Relaxed surfaces of HfPaC2 (R-3m)

Miller indices refer to the conventional cell with roughly a = 3.4 Å, c = 16.9 Å. A slab's termination, or an adsorbate's site, needn't be the most stable one. Unless it was free, the lattice is the bulk crystal's, which may come from another functional.

A (10-14) slab (12 C, 6 Hf and 6 Pa atoms), relaxed in r2SCAN:
24
Lattice="3.4357 0 0 0 6.9255 0 0 0 27.7912" pbc="T T F"
Pa 1.718 1.755 7.745
C 0 0.02 7.879
C 0 3.542 7.893
Hf 1.718 5.298 8.016
C 1.718 1.725 10.151
C 1.718 5.332 10.177
Hf 0 0.069 10.266
Pa 0 3.501 10.296
C 0 0.093 12.571
Hf 1.718 1.73 12.692
Pa 1.718 5.199 12.714
C 0 3.383 12.753
C 1.718 1.73 15.038
Hf 0 3.384 15.099
Pa 0 6.84 15.077
C 1.718 5.02 15.22
Pa 1.718 1.612 17.496
Hf 1.718 5.044 17.525
C 0 3.388 17.64
C 0 6.707 17.614
Hf 0 6.74 19.775
C 1.718 1.571 19.898
C 1.718 5.093 19.912
Pa 0 3.358 20.047
